Relaxed point defects in RbBa3Te3N3 (P2/m)

Each is one defect in a periodic cell, named by the atoms that it adds and removes. Nearby atoms may have rearranged, and its site needn't be the most stable one. Unless it was free, the lattice is the bulk crystal's, which may come from another functional.

One interstitial H atom (Ba15HN15Rb5Te15, charge +1), loosely relaxed in r2SCAN:
51
Lattice="-5.0023 9.9322 0.2099 10.0047 4.9661 -0.4199 -3.8128 0 -14.1538" pbc="T T T"
N -3.693 0.149 -14.135
N 0.371 4.99 -13.573
N 5.652 5.409 -13.616
N 0.358 9.857 -13.542
N -4.612 4.902 -13.316
N -4.672 9.946 -13.318
H -2.79 1.775 -11.908
Te 2.859 12.477 -10.951
Te 2.965 7.479 -10.876
Ba 5.331 4.896 -10.849
Ba 0.555 5.076 -10.756
Te -2.063 7.393 -10.695
Ba 0.421 9.914 -10.727
Te -2.114 12.388 -10.743
Te -2.021 2.546 -10.603
Ba -4.663 5.064 -10.51
Ba -4.493 9.826 -10.506
Te 5.563 9.873 -7.461
Te 5.546 4.924 -7.443
Te 0.498 4.876 -7.305
Ba 3.042 7.404 -7.303
Ba 3.04 12.369 -7.336
Te 0.55 9.89 -7.244
Ba -1.95 7.401 -7.124
Ba -1.955 12.365 -7.141
Te -4.475 9.894 -7.034
Ba -1.972 2.403 -6.93
Ba 5.686 9.899 -3.96
Ba 5.686 4.901 -3.942
Te 3.185 2.434 -3.833
Ba 0.7 4.926 -3.758
Te 3.207 7.402 -3.772
Ba 0.692 9.896 -3.754
Te 3.198 12.364 -3.82
Te -1.787 7.398 -3.589
Te -1.793 2.427 -3.496
Ba -4.3 9.861 -3.541
N 5.855 4.884 -1.09
N 5.777 9.958 -1.121
N 0.796 4.893 -0.909
N 0.761 9.97 -0.889
N -4.219 9.796 -0.706
N 5.021 4.937 -0.254
Rb 7.388 7.471 -0.347
N 4.975 9.907 -0.255
Rb 2.568 2.475 -0.247
Rb 2.425 7.433 -0.183
Rb 2.682 12.431 -0.193
N -0.002 4.897 -0.036
Rb -2.439 7.41 0.018
N -0.048 9.958 -0.026

One interstitial H atom (Ba15HN15Rb5Te15, charge -1), loosely relaxed in r2SCAN:
51
Lattice="-5.0023 9.9322 0.2099 10.0047 4.9661 -0.4199 -3.8128 0 -14.1538" pbc="T T T"
N 1.155 9.964 -14.349
Rb -1.479 2.308 -14.204
Rb -1.309 7.412 -14.243
N -3.826 5.015 -14.148
N -3.784 9.899 -14.112
Rb -6.478 7.641 -13.969
N 5.122 4.974 -13.934
N -8.567 9.887 -13.581
N 0.359 4.926 -13.523
N 0.357 9.928 -13.477
N -4.633 5.059 -13.286
N -4.569 9.936 -13.231
Ba 5.563 4.956 -11.252
Te 2.989 7.462 -10.878
Te 3.002 12.376 -10.792
Ba 0.509 4.966 -10.686
Te -1.998 2.519 -10.599
Te -2.02 7.448 -10.606
Ba 0.49 9.934 -10.637
Te -2.022 12.403 -10.628
Ba -4.511 4.969 -10.448
Ba -4.516 9.934 -10.397
Te 5.61 4.964 -7.479
Ba 3.135 7.43 -7.309
Ba 3.104 12.444 -7.262
Te 0.615 4.968 -7.179
Te 0.617 9.919 -7.162
Ba -1.89 2.452 -7.072
Ba -1.885 12.414 -7.052
Te -4.401 4.965 -6.968
Ba -1.906 7.457 -7.027
Te -4.388 9.932 -6.9
Ba 5.745 4.965 -3.942
Ba 5.721 9.954 -3.904
Te 3.268 2.496 -3.691
Ba 0.737 4.954 -3.687
Te 3.249 7.443 -3.73
Ba 0.711 9.911 -3.668
Te 3.193 12.375 -3.724
Te -1.797 2.523 -3.527
Te -1.758 7.424 -3.477
Ba -4.297 9.931 -3.218
N 5.781 4.954 -1.104
N 5.765 9.999 -1.068
N 0.797 4.969 -0.856
N 0.816 9.862 -0.841
H 8.446 5.027 -0.701
N -4.339 9.928 -0.616
Rb 7.49 7.569 -0.341
N 4.976 4.939 -0.238
Rb 2.448 12.358 -0.112

One interstitial H atom (Ba15HN15Rb5Te15, atomic moments summing to 0.7 μB), loosely relaxed in r2SCAN:
51
Lattice="-5.0023 9.9322 0.2099 10.0047 4.9661 -0.4199 -3.8128 0 -14.1538" pbc="T T T"
N 1.264 4.961 -14.361
Rb 3.639 7.622 -14.442
N 1.149 9.962 -14.351
Rb -1.341 2.474 -14.223
Rb -1.297 7.415 -14.241
Rb -1.425 12.266 -14.227
N -3.805 5.003 -14.14
N -3.845 9.88 -14.148
Rb -6.363 7.487 -14.018
N 5.173 4.959 -13.895
N -8.582 9.923 -13.682
N 0.44 4.949 -13.513
N 0.348 9.921 -13.482
N -4.618 5.047 -13.282
N -4.645 9.927 -13.279
Ba 5.468 4.965 -11.046
Te 2.954 7.461 -10.861
Te 2.948 12.406 -10.832
Ba 0.464 4.972 -10.66
Te -2.046 2.505 -10.628
Te -2.049 7.452 -10.629
Ba 0.461 9.93 -10.639
Te -2.058 12.413 -10.631
Ba -4.537 4.976 -10.435
Ba -4.547 9.934 -10.443
Te 5.601 4.966 -7.439
Te 5.596 9.938 -7.376
Ba 3.106 2.489 -7.276
Ba 3.109 7.439 -7.291
Ba 3.095 12.421 -7.28
Te 0.599 4.963 -7.167
Te 0.602 9.926 -7.167
Ba -1.912 2.479 -7.074
Ba -1.905 7.45 -7.062
Te -4.404 9.936 -6.948
Ba 5.743 4.966 -3.92
Ba 5.732 9.939 -3.909
Te 3.265 2.478 -3.69
Ba 0.742 4.966 -3.684
Te 3.263 7.445 -3.708
Ba 0.739 9.913 -3.686
Te 3.243 12.42 -3.686
Te -1.747 2.482 -3.472
Te -1.761 7.438 -3.484
Ba -4.262 9.932 -3.466
N 5.901 4.973 -1.057
N 5.763 10.002 -1.067
N 0.77 9.833 -0.862
N 0.822 4.959 -0.843
H 8.389 4.973 -0.581
N -4.279 9.94 -0.637
